Relaxed structures: Fm-3m NdN(100) on Fm-3m SrO(100)

1 cell of NdN(100) on 1 of SrO(100), with [01-1] along [011]; the film is strained by +0.1% and +0.1% in the plane and +0.2% along its normal. The learned potential PET-MAD placed the film on the substrate, for up to three pairs of terminations. DFT then relaxed up to 6 Å on each side of the interface, with the rest of the substrate held and the rest of the film rigid, and the same atoms of each slab alone.

The interface (9 N, 9 Nd, 7 O and 7 Sr atoms), relaxed in r2SCAN+rVV10:
32
Lattice="3.6408 0 0 0 3.6408 0 0 0 53.76" pbc="T T F"
Sr 3.64 0 7.445
O 1.819 1.816 7.515
O 3.639 0.001 9.996
Sr 1.821 1.822 9.995
Sr 0 0 12.576
O 1.82 1.82 12.576
O 0 0 15.151
Sr 1.82 1.82 15.151
Sr 0 0 17.725
O 1.82 1.82 17.725
Sr 1.821 1.819 20.297
O 0.001 3.64 20.286
O 1.822 1.819 22.902
Sr 0.001 3.639 22.866
Nd 1.82 1.817 25.474
N 0.005 3.64 25.509
N 1.824 1.82 28.006
Nd 0.001 3.636 28.023
Nd 1.823 1.817 30.595
N 0.002 3.638 30.595
N 1.823 1.817 33.171
Nd 0.002 3.638 33.171
Nd 1.823 1.817 35.748
N 0.002 3.638 35.748
N 1.823 1.817 38.324
Nd 0.002 3.638 38.324
Nd 1.823 1.817 40.9
N 0.002 3.638 40.9
Nd 0.004 3.638 43.558
N 1.821 1.82 43.659
N 0 3.632 46.034
Nd 1.824 1.819 46.151

The strained slab of Fm-3m NdN(100) alone (9 N and 9 Nd atoms), relaxed in r2SCAN+rVV10:
18
Lattice="3.6408 0 0 0 3.6408 0 0 0 34.56" pbc="T T F"
Nd 1.828 1.814 7.04
N 0.003 3.63 7.134
N 1.827 1.814 9.483
Nd 0.006 3.632 9.542
Nd 1.826 1.812 12.127
N 0.006 3.633 12.127
N 1.826 1.812 14.703
Nd 0.006 3.633 14.703
Nd 1.826 1.812 17.279
N 0.006 3.633 17.279
N 1.826 1.812 19.856
Nd 0.006 3.633 19.856
Nd 1.826 1.812 22.432
N 0.006 3.633 22.432
Nd 0.007 3.633 25.09
N 1.824 1.815 25.19
N 0.003 3.627 27.565
Nd 1.827 1.814 27.682
